Relaxed crystal structures

Tl4Mo5O17 (P-1), relaxed in r2SCAN:
{"group": "P-1", "cell": {"a": 7.713, "b": 10.755, "c": 10.951, "alpha": 74.13, "beta": 80.43, "gamma": 80.17}, "sites": [["Tl", "2i", 0.0755, 0.2651, 0.2883], ["Tl", "2i", 0.1284, 0.1788, 0.9776], ["Tl", "2i", 0.2468, 0.4295, 0.5906], ["Tl", "2i", 0.3964, 0.8967, 0.3106], ["Mo", "2i", 0.102, 0.0661, 0.6782], ["Mo", "2i", 0.2953, 0.5711, 0.2247], ["Mo", "2i", 0.3112, 0.5186, 0.9258], ["Mo", "2i", 0.3688, 0.8159, 0.9751], ["Mo", "2i", 0.4217, 0.7603, 0.6809], ["O", "2i", 0.0261, 0.139, 0.5324], ["O", "2i", 0.0861, 0.9876, 0.2212], ["O", "2i", 0.1227, 0.5013, 0.3298], ["O", "2i", 0.1833, 0.1863, 0.7261], ["O", "2i", 0.1962, 0.7244, 0.1214], ["O", "2i", 0.1962, 0.4807, 0.0803], ["O", "2i", 0.2095, 0.4523, 0.8356], ["O", "2i", 0.2064, 0.9454, 0.9267], ["O", "2i", 0.2443, 0.6972, 0.8699], ["O", "2i", 0.2814, 0.9286, 0.6583], ["O", "2i", 0.2909, 0.6948, 0.6078], ["O", "2i", 0.3949, 0.2081, 0.4285], ["O", "2i", 0.4022, 0.6326, 0.3175], ["O", "2i", 0.4813, 0.1808, 0.1728], ["O", "2i", 0.4731, 0.4156, 0.2241], ["O", "2i", 0.4776, 0.6079, 0.0425], ["O", "2i", 0.4882, 0.8636, 0.0706]]}
